Relaxed structures from a DFT study of Cu on Ga's site at the Ga core of the 90° Shockley partial in GaAs (F-43m)

They can include metastable forms and reference structures, such as a clean host or a free molecule. Learned potentials proposed many of the starting structures, and made any amorphous part.

The defect in the dipole's cell (As288CuGa287), relaxed in r2SCAN:
576
Lattice="19.6274 -19.6999 0.0151 21.968 19.6999 -0.0305 0 0 16.0337" pbc="T T T"
Ga 18.01 -12.709 0.008
As 10.983 -10.257 0.021
As 17.973 -10.249 0.007
Ga 20.294 -9.434 0.005
As 20.323 -6.975 0.008
As 27.201 -6.985 0.003
Ga 22.64 -6.155 0.005
Ga 29.505 -6.195 0.022
Ga 8.597 -6.128 0.015
As 8.516 -3.676 0.02
As 22.756 -3.694 0.004
As 29.56 -3.737 0.016
Ga 3.831 -2.867 0.007
Ga 18.167 -2.863 -0.001
Ga 25.075 -2.863 -0.004
As 3.541 -0.407 0.011
As 35.455 2.828 0
As 7.673 2.874 0.002
As 21.127 2.868 -0.002
As 14.358 3.013 -0.001
Ga 23.459 3.704 -0.005
Ga 37.769 3.713 -0.017
Ga 16.634 3.758 0.013
As 30.602 6.102 0.03
As 16.713 6.194 0.014
As 23.576 6.159 -0.001
Ga 12.142 7.003 -0.009
Ga 19.004 6.996 0.004
Ga 25.906 6.971 0.002
Ga 32.941 6.955 -0.001
As 12.137 9.43 -0.003
As 19.027 9.443 0.006
As 25.945 9.432 -0.002
Ga 14.434 10.216 0.032
Ga 21.323 10.268 -0.004
Ga 28.271 10.253 0.009
As 21.288 12.725 -0.01
As 28.248 12.716 -0.006
Ga 16.692 13.47 -0.008
Ga 23.592 13.547 -0.014
As 23.489 16.005 -0.027
Ga 18.856 16.802 -0.024
Ga 7.998 0.399 0.085
Ga 30.585 3.618 0.085
As 14.407 12.655 0.072
Ga 31.872 -3.011 0.217
Ga 13.855 0.634 0.292
As 32.431 -0.622 0.725
Ga 11.628 0.608 1.352
As 34.729 -0.611 1.739
Ga 12.183 -6.058 1.95
As 12.248 -3.584 1.866
Ga 24.304 0.426 1.934
As 10.975 2.944 1.909
As 21.999 19.279 1.95
As 16.999 -16.815 2.003
Ga 19.307 -15.986 2.004
As 19.183 -13.533 2.006
As 26.055 -13.505 1.988
Ga 14.478 -12.742 2.013
Ga 21.49 -12.717 2.003
As 14.468 -10.259 2.006
As 21.445 -10.262 2.006
As 28.306 -10.243 1.997
Ga 30.616 -9.496 2.009
Ga 9.818 -9.395 2.029
Ga 16.803 -9.428 2.013
Ga 23.748 -9.44 2.004
As 30.606 -7.07 2.014
As 16.835 -6.959 2.016
As 23.769 -6.985 2.007
As 9.832 -6.906 2.014
Ga 26.071 -6.171 2.004
Ga 19.173 -6.149 2.013
As 5.03 -3.677 2.023
As 19.291 -3.688 2.015
As 26.159 -3.714 2.002
Ga 35.108 -3.031 2.008
Ga 21.629 -2.86 2.004
Ga 28.463 -2.929 2.016
Ga 14.681 -2.808 1.986
As 28.78 -0.472 1.952
As 21.945 -0.41 1.983
Ga 4.663 0.42 2.049
Ga 17.487 0.411 2.039
Ga 39.302 0.433 1.952
As 4.253 2.869 1.994
As 17.714 2.869 2.012
As 24.627 2.871 1.989
Ga 34.162 3.573 2.007
Ga 20.014 3.698 2.01
Ga 27.001 3.668 1.999
Ga 6.506 3.754 1.956
Ga 13.216 3.825 1.979
As 27.085 6.136 2.001
As 34.106 6.072 1.993
As 13.274 6.246 2.01
As 20.127 6.154 2.008
Ga 29.434 6.94 2.04
Ga 8.707 7.029 1.956
Ga 15.576 6.991 2.017
Ga 22.433 6.986 2.006
As 15.584 9.427 2.03
As 22.472 9.444 2.002
As 29.463 9.426 2.013
Ga 17.874 10.245 2.011
Ga 24.786 10.268 2.001
As 17.836 12.694 2.008
As 24.763 12.729 1.994
Ga 20.122 13.528 1.995
Ga 27.081 13.563 1.999
As 20.014 15.982 1.98
Ga 22.296 16.819 1.973
Ga 32.891 -6.295 2.119
Ga 7.351 -2.801 2.054
As 15.202 -0.397 2.064
As 31.71 2.772 2.138
As 32.855 -3.864 2.242
As 7.03 -0.348 2.183
Ga 31.028 0.399 2.453
As 11.774 -0.369 3.651
Ga 11.198 -2.756 3.917
As 38.099 -0.424 3.901
Ga 27.629 0.405 3.906
Ga 35.71 0.418 3.874
Ga 9.864 3.813 3.925
As 9.849 6.244 3.948
As 20.449 -16.825 4.012
Ga 22.741 -15.995 4.012
As 15.686 -13.541 4.012
As 22.626 -13.545 4.011
Ga 18.011 -12.716 4.011
Ga 24.916 -12.722 4.006
As 10.985 -10.268 4.024
As 17.975 -10.256 4.013
As 24.869 -10.276 4.01
Ga 27.159 -9.468 4.003
Ga 13.309 -9.393 4.007
Ga 20.295 -9.44 4.011
As 20.323 -6.981 4.013
As 27.155 -7.036 4.011
As 13.327 -6.908 3.988
Ga 29.465 -6.327 4.016
Ga 22.638 -6.157 4.011
Ga 15.68 -6.109 4.025
Ga 8.677 -6.008 4.021
As 29.456 -3.913 4.004
As 36.242 -3.762 4.03
As 22.748 -3.699 4.008
As 15.775 -3.643 4.037
As 8.705 -3.501 4.021
Ga 3.786 -2.883 4.011
Ga 25.062 -2.874 4.003
Ga 18.154 -2.849 4.025
As 3.444 -0.428 3.993
As 25.324 -0.42 3.979
Ga 1.134 0.42 3.982
Ga 20.857 0.419 4.031
As 28.142 2.827 4.027
As 14.289 2.872 3.965
As 21.149 2.87 4.01
As 35.429 2.859 3.993
As 7.582 3.002 3.984
Ga 16.58 3.685 4.009
Ga 23.479 3.701 4
Ga 37.77 3.701 3.973
As 16.682 6.141 4.017
As 23.593 6.163 4.004
Ga 32.943 6.94 4.007
Ga 12.14 7.024 4.008
Ga 18.979 6.962 4.01
Ga 25.923 6.985 4.003
As 19.011 9.415 4.01
As 12.131 9.452 4.014
As 25.969 9.454 4
Ga 14.44 10.2 4.042
Ga 21.308 10.25 4.006
Ga 28.301 10.296 4.008
As 21.273 12.706 3.999
As 28.309 12.779 3.996
Ga 16.691 13.486 4.019
Ga 23.574 13.529 3.994
As 23.458 15.984 3.982
Ga 18.859 16.821 3.976
As 18.511 -0.406 4.086
Ga 14.062 0.399 4.059
Ga 30.567 3.609 4.133
As 30.596 6.094 4.072
As 14.425 12.63 4.081
Ga 31.666 -3.038 4.245
Ga 8.078 0.61 4.251
As 31.147 -0.635 4.773
Ga 10.308 0.605 5.296
As 28.842 -0.619 5.764
As 34.786 -0.477 5.921
Ga 39.262 0.421 5.925
As 10.943 2.925 5.904
As 16.973 -16.823 6.014
Ga 19.288 -15.996 6.018
As 19.17 -13.54 6.021
As 26.051 -13.506 6.024
Ga 14.516 -12.702 6.018
Ga 21.48 -12.725 6.02
As 21.435 -10.269 6.02
As 14.489 -10.235 6.009
As 28.309 -10.25 6.005
Ga 23.739 -9.451 6.017
Ga 30.61 -9.476 6.033
Ga 9.819 -9.401 6.026
Ga 16.82 -9.42 6.018
As 16.85 -6.96 6.018
As 23.754 -6.998 6.019
As 30.603 -7.046 6.041
As 9.83 -6.912 6.022
Ga 26.056 -6.199 6.017
Ga 12.176 -6.059 6.009
Ga 19.184 -6.149 6.02
As 26.12 -3.753 6.016
As 5.002 -3.708 6.005
As 19.303 -3.693 6.022
As 12.229 -3.573 6.009
Ga 28.419 -3.023 5.989
Ga 21.64 -2.865 6.018
Ga 35.083 -2.941 6.017
Ga 7.308 -2.822 5.996
As 6.748 -0.411 6.045
As 21.955 -0.416 6.039
Ga 4.475 0.411 6.027
Ga 24.28 0.436 6.009
As 4.242 2.873 6.004
As 17.692 2.864 6.02
As 24.609 2.88 6.015
Ga 13.232 3.716 5.973
Ga 20.007 3.685 6.011
Ga 26.968 3.695 6.005
Ga 34.243 3.689 6.035
Ga 6.504 3.755 6.008
As 20.12 6.145 6.014
As 13.257 6.166 5.995
As 27.074 6.156 6.015
As 34.161 6.15 6.009
Ga 8.711 7.013 5.964
Ga 15.554 6.961 6.022
Ga 22.43 6.973 6.007
Ga 29.419 6.967 6.048
As 15.575 9.404 6.042
As 22.468 9.432 6.007
As 29.457 9.443 6.02
Ga 17.868 10.222 6.014
Ga 24.782 10.252 6.004
As 17.84 12.669 6.011
As 24.751 12.711 5.996
Ga 20.118 13.529 6.001
Ga 27.067 13.539 5.991
As 20.008 15.987 5.987
Ga 22.291 16.824 5.984
As 21.987 19.285 5.957
Ga 32.9 -6.285 6.095
Ga 14.636 -2.783 6.063
Ga 17.311 0.419 6.084
As 32.869 -3.851 6.173
As 14.924 -0.333 6.21
As 31.913 2.825 6.15
Ga 32.555 0.444 6.455
As 10.179 -0.405 7.571
Ga 10.818 -2.783 7.912
As 25.491 -0.421 7.946
Ga 27.887 0.418 7.901
Ga 35.938 0.392 7.88
Ga 9.877 3.786 7.915
As 20.452 -16.826 8.026
Ga 22.747 -16 8.026
As 15.688 -13.531 8.027
As 22.637 -13.544 8.025
Ga 18.01 -12.709 8.028
Ga 24.924 -12.697 8.027
As 10.984 -10.26 8.034
As 17.973 -10.249 8.027
As 24.887 -10.249 8.024
Ga 13.315 -9.414 8.018
Ga 20.293 -9.435 8.026
Ga 27.186 -9.435 8.011
As 20.323 -6.976 8.028
As 27.201 -6.986 8.021
As 13.349 -6.939 7.999
Ga 22.64 -6.155 8.025
Ga 29.504 -6.196 8.038
Ga 8.597 -6.132 8.025
Ga 15.696 -6.132 8.027
As 36.231 -3.791 8.005
As 8.508 -3.676 8.013
As 15.809 -3.673 8.033
As 22.756 -3.694 8.025
As 29.561 -3.738 8.031
Ga 3.813 -2.875 8.019
Ga 18.169 -2.865 8.032
Ga 25.075 -2.863 8.016
As 38.236 -0.435 7.963
Ga 1.123 0.415 8.031
Ga 7.909 0.384 8.013
Ga 20.806 0.418 8.027
As 35.454 2.827 8.019
As 7.645 2.864 7.976
As 21.123 2.866 8.025
As 28.181 2.856 7.985
As 14.354 2.997 8.011
Ga 16.634 3.748 8.022
Ga 23.457 3.702 8.018
Ga 37.768 3.712 8.003
As 30.603 6.101 8.046
As 9.842 6.217 7.96
As 16.706 6.185 8.027
As 23.575 6.158 8.018
Ga 12.141 6.989 7.992
Ga 18.999 6.989 8.018
Ga 25.906 6.97 8.02
Ga 32.942 6.953 8.014
As 12.134 9.419 8.005
As 19.022 9.437 8.022
As 25.944 9.43 8.014
Ga 14.43 10.21 8.046
Ga 21.318 10.262 8.011
Ga 28.271 10.251 8.025
As 21.281 12.718 8.006
As 28.247 12.715 8.004
Ga 16.69 13.467 8.009
Ga 23.584 13.539 8
As 23.475 15.996 7.988
Ga 18.854 16.8 7.995
As 3.468 -0.42 8.077
As 18.467 -0.417 8.063
Ga 30.586 3.617 8.101
As 14.405 12.65 8.087
Ga 31.872 -3.012 8.233
Ga 13.851 0.618 8.279
As 32.433 -0.622 8.739
Ga 11.579 0.639 9.241
As 34.728 -0.613 9.756
As 12.208 -3.553 9.897
As 10.98 2.964 9.899
As 16.997 -16.815 10.026
Ga 19.304 -15.985 10.029
As 19.181 -13.533 10.028
As 26.072 -13.538 10.016
Ga 14.477 -12.743 10.032
Ga 21.488 -12.717 10.027
As 14.468 -10.261 10.028
As 21.446 -10.262 10.026
As 28.31 -10.256 10.009
Ga 30.618 -9.502 10.021
Ga 9.818 -9.402 10.041
Ga 16.803 -9.431 10.033
Ga 23.749 -9.44 10.028
As 30.606 -7.074 10.027
As 16.836 -6.962 10.042
As 23.77 -6.986 10.027
As 9.828 -6.914 10.025
Ga 19.174 -6.152 10.034
Ga 26.073 -6.173 10.022
Ga 12.171 -6.041 9.97
As 5.02 -3.687 10.029
As 19.292 -3.692 10.043
As 26.162 -3.716 10.019
Ga 35.107 -3.032 10.025
Ga 21.63 -2.862 10.026
Ga 28.466 -2.931 10.032
Ga 14.641 -2.804 10.015
As 28.785 -0.474 9.967
As 21.949 -0.413 10.013
Ga 24.307 0.425 9.956
Ga 39.289 0.433 9.985
As 4.279 2.868 10.016
As 17.684 2.864 10.037
As 24.626 2.87 10.009
Ga 34.161 3.573 10.024
Ga 6.554 3.71 9.982
Ga 19.995 3.69 10.031
Ga 27.002 3.667 10.017
Ga 13.218 3.843 9.98
As 20.116 6.148 10.025
As 27.084 6.135 10.018
As 34.105 6.072 10.01
As 13.271 6.258 10.019
Ga 8.718 7.012 9.97
Ga 15.575 6.992 10.031
Ga 22.425 6.98 10.022
As 15.584 9.428 10.045
As 22.467 9.439 10.019
As 29.461 9.423 10.029
Ga 17.873 10.244 10.027
Ga 24.782 10.263 10.016
As 17.835 12.692 10.025
As 24.758 12.723 10.008
Ga 20.12 13.525 10.013
Ga 27.077 13.552 10.01
As 20.012 15.979 9.999
Ga 22.294 16.815 9.994
As 21.979 19.274 9.998
Ga 32.891 -6.297 10.134
Ga 7.346 -2.841 10.054
Ga 4.663 0.42 10.069
Ga 17.387 0.412 10.097
Ga 29.434 6.937 10.056
As 7.064 -0.381 10.156
As 15.052 -0.379 10.157
As 31.71 2.772 10.155
As 32.854 -3.866 10.258
Ga 31.031 0.398 10.469
As 11.278 -0.291 11.581
Ga 11.073 -2.731 11.93
As 38.088 -0.427 11.927
Ga 27.637 0.405 11.922
Ga 35.701 0.418 11.894
As 20.466 -16.824 12.029
Ga 22.761 -15.996 12.031
As 15.683 -13.542 12.03
As 22.636 -13.547 12.029
Ga 18.008 -12.717 12.03
Ga 24.932 -12.737 12.026
As 10.982 -10.267 12.041
As 17.975 -10.259 12.031
As 24.876 -10.287 12.027
Ga 27.166 -9.476 12.018
Ga 13.303 -9.385 12.023
Ga 20.295 -9.442 12.03
As 20.326 -6.985 12.031
As 27.158 -7.042 12.026
As 13.317 -6.896 12.004
Ga 29.467 -6.331 12.031
Ga 22.64 -6.158 12.028
Ga 8.659 -6.057 12.036
Ga 15.673 -6.104 12.042
As 29.458 -3.916 12.021
As 36.242 -3.762 12.048
As 22.754 -3.701 12.025
As 8.658 -3.567 12.03
Ga 3.802 -2.889 12.03
Ga 18.137 -2.851 12.043
Ga 25.067 -2.876 12.019
As 3.483 -0.432 12.025
As 25.335 -0.423 11.994
Ga 1.157 0.423 12.007
Ga 20.834 0.418 12.046
As 28.144 2.827 12.043
As 14.228 2.905 11.998
As 21.137 2.867 12.027
As 35.425 2.859 12.011
As 7.705 2.955 12.005
Ga 16.547 3.68 12.033
Ga 23.471 3.698 12.017
Ga 37.766 3.701 11.992
Ga 9.97 3.817 11.985
As 16.668 6.139 12.037
As 9.865 6.245 11.966
As 23.586 6.159 12.02
Ga 32.942 6.941 12.024
Ga 12.148 7.037 12.028
Ga 18.97 6.958 12.028
Ga 25.917 6.978 12.019
As 19.009 9.413 12.027
As 25.962 9.446 12.017
As 12.135 9.462 12.029
Ga 21.307 10.248 12.023
Ga 28.292 10.281 12.025
As 21.275 12.706 12.016
As 28.293 12.76 12.011
Ga 16.693 13.488 12.037
Ga 23.577 13.529 12.011
As 23.468 15.985 11.999
Ga 18.858 16.821 11.995
As 15.754 -3.638 12.056
As 18.474 -0.406 12.105
Ga 13.753 0.466 12.098
Ga 30.568 3.61 12.149
As 30.596 6.094 12.089
Ga 14.444 10.205 12.059
As 14.426 12.633 12.098
Ga 8.243 0.557 12.151
Ga 31.667 -3.04 12.262
As 31.149 -0.636 12.789
Cu 10.533 0.622 13.563
As 28.845 -0.621 13.781
As 34.78 -0.477 13.941
Ga 39.267 0.423 13.939
As 16.976 -16.822 14.028
Ga 19.292 -15.996 14.03
As 19.172 -13.541 14.035
As 26.078 -13.536 14.031
Ga 14.513 -12.7 14.034
Ga 21.482 -12.726 14.034
As 21.438 -10.27 14.035
As 28.314 -10.253 14.022
As 14.486 -10.233 14.022
Ga 9.818 -9.403 14.047
Ga 16.818 -9.421 14.032
Ga 23.741 -9.45 14.027
As 16.85 -6.962 14.029
As 23.756 -6.999 14.033
As 9.825 -6.916 14.043
Ga 19.184 -6.152 14.033
Ga 26.059 -6.202 14.031
Ga 12.16 -6.03 14.017
As 26.123 -3.755 14.032
As 5.021 -3.696 14.03
As 19.303 -3.697 14.03
As 12.175 -3.539 14.013
Ga 28.422 -3.025 14.006
Ga 21.64 -2.867 14.03
Ga 35.082 -2.94 14.035
Ga 7.344 -2.845 14.024
As 6.963 -0.395 14.044
As 21.963 -0.419 14.036
Ga 4.615 0.423 14
Ga 24.286 0.436 14.017
As 4.284 2.874 14.011
As 10.963 2.905 13.972
As 17.67 2.864 14.036
As 24.61 2.88 14.028
Ga 6.566 3.71 14.036
Ga 19.993 3.684 14.026
Ga 26.968 3.695 14.02
Ga 13.201 3.768 14.024
As 20.115 6.145 14.03
As 13.266 6.206 14.024
As 27.073 6.155 14.031
As 34.159 6.152 14.026
Ga 8.729 7.009 13.987
Ga 15.562 6.979 14.045
Ga 22.427 6.974 14.024
As 22.468 9.434 14.025
As 29.455 9.441 14.038
Ga 17.874 10.23 14.032
Ga 24.784 10.256 14.022
As 17.845 12.676 14.028
As 24.758 12.717 14.014
Ga 20.123 13.534 14.018
Ga 27.076 13.544 14.014
As 20.016 15.992 14.003
Ga 22.301 16.825 14.001
As 21.997 19.285 13.97
Ga 30.614 -9.475 14.052
As 30.604 -7.046 14.059
Ga 32.9 -6.285 14.112
Ga 14.584 -2.768 14.068
Ga 17.235 0.425 14.077
Ga 34.24 3.691 14.053
Ga 29.418 6.966 14.066
As 15.582 9.418 14.061
As 32.868 -3.851 14.191
As 14.805 -0.308 14.192
As 31.911 2.826 14.168
Ga 32.552 0.445 14.475
As 10.248 -0.39 15.696
Ga 27.886 0.418 15.917
Ga 35.937 0.393 15.895
Ga 9.909 3.805 15.945
As 20.46 -16.826 16.03
Ga 22.756 -16.003 16.031
As 15.687 -13.53 16.041
As 22.642 -13.545 16.033
Ga 24.929 -12.697 16.021
As 24.889 -10.248 16.029
Ga 13.313 -9.409 16.027
Ga 27.187 -9.433 16.025
As 13.345 -6.934 15.999
Ga 15.693 -6.129 16.031
As 36.233 -3.788 16.021
As 15.805 -3.67 16.018
Ga 10.815 -2.754 15.975
As 18.483 -0.417 16.02
As 25.491 -0.42 15.958
As 38.236 -0.434 15.973
Ga 1.171 0.418 16.016
Ga 20.816 0.42 16.012
As 28.181 2.856 16.001
As 9.846 6.233 15.998
